Relaxed crystal structures

PaURh2 (F-43m), relaxed in r2SCAN:
{"group": "F-43m", "cell": {"a": 6.567}, "sites": [["U", "4a", 0, 0, 0], ["Pa", "4c", 0.25, 0.25, 0.25], ["Rh", "4b", 0.5, 0.5, 0.5], ["Rh", "4d", 0.75, 0.75, 0.75]]}

Pa2UGe (P4/mmm), relaxed in r2SCAN:
{"group": "P4/mmm", "cell": {"a": 4.489, "c": 4.322}, "sites": [["Ge", "1a", 0, 0, 0], ["U", "1c", 0.5, 0.5, 0], ["Pa", "2e", 0, 0.5, 0.5]]}

Pa2USn (P4/mmm), relaxed in r2SCAN:
{"group": "P4/mmm", "cell": {"a": 4.624, "c": 4.537}, "sites": [["Sn", "1a", 0, 0, 0], ["U", "1c", 0.5, 0.5, 0], ["Pa", "2e", 0, 0.5, 0.5]]}

Pa2UAl (P42/mmc), relaxed in r2SCAN:
{"group": "P4_2/mmc", "cell": {"a": 4.44, "c": 9.16}, "sites": [["Al", "2e", 0, 0, 0.25], ["U", "2c", 0, 0.5, 0], ["Pa", "2d", 0, 0.5, 0.5], ["Pa", "2f", 0.5, 0.5, 0.25]]}

Pa2UBi (P4/mmm), relaxed in r2SCAN:
{"group": "P4/mmm", "cell": {"a": 4.641, "c": 4.642}, "sites": [["Bi", "1a", 0, 0, 0], ["U", "1c", 0.5, 0.5, 0], ["Pa", "2e", 0, 0.5, 0.5]]}
